Relaxed crystal structures

SnP2O7 (P63/m), relaxed in r2SCAN:
{"group": "P6_3/m", "cell": {"a": 5.017, "c": 12.698}, "sites": [["Sn", "2b", 0, 0, 0], ["P", "4f", "1/3", "2/3", 0.1267], ["O", "2c", "1/3", "2/3", 0.25], ["O", "12i", 0.2897, 0.3564, 0.0939]]}

La2Sn2O7 (Fd-3m), relaxed in LDA:
{"group": "Fd-3m", "origin": 2, "cell": {"a": 10.608}, "sites": [["La", "16d", 0.5, 0.5, 0.5], ["Sn", "16c", 0, 0, 0], ["O", "48f", 0.3319, 0.125, 0.125], ["O", "8b", 0.375, 0.375, 0.375]]}

Ac2Sn2O7 (Cmc21), relaxed in r2SCAN:
{"group": "Cmc2_1", "cell": {"a": 4.131, "b": 27.195, "c": 5.779}, "sites": [["Ac", "4a", 0, 0.2913, 0.31], ["Ac", "4a", 0, 0.4433, 0.7472], ["Sn", "4a", 0, 0.8406, 0.7849], ["Sn", "4a", 0, 0.9451, 0.2648], ["O", "4a", 0, 0.4541, 0.2683], ["O", "4a", 0, 0.3483, 0.7693], ["O", "4a", 0, 0.9927, 0.553], ["O", "4a", 0, 0.8924, 0.5076], ["O", "4a", 0, 0.9066, 0.9685], ["O", "4a", 0, 0.7931, 0.0497], ["O", "4a", 0, 0.7841, 0.5606]]}

Ac2Sn2O7 (Imma), relaxed in r2SCAN:
{"group": "Imma", "cell": {"a": 7.71, "b": 10.831, "c": 7.767}, "sites": [["Ac", "4a", 0, 0, 0], ["Ac", "4d", 0.25, 0.25, 0.75], ["Sn", "4c", 0.25, 0.25, 0.25], ["Sn", "4b", 0, 0, 0.5], ["O", "4e", 0, 0.25, 0.1399], ["O", "8h", 0, 0.3973, 0.7287], ["O", "16j", 0.2043, 0.3826, 0.4382]]}
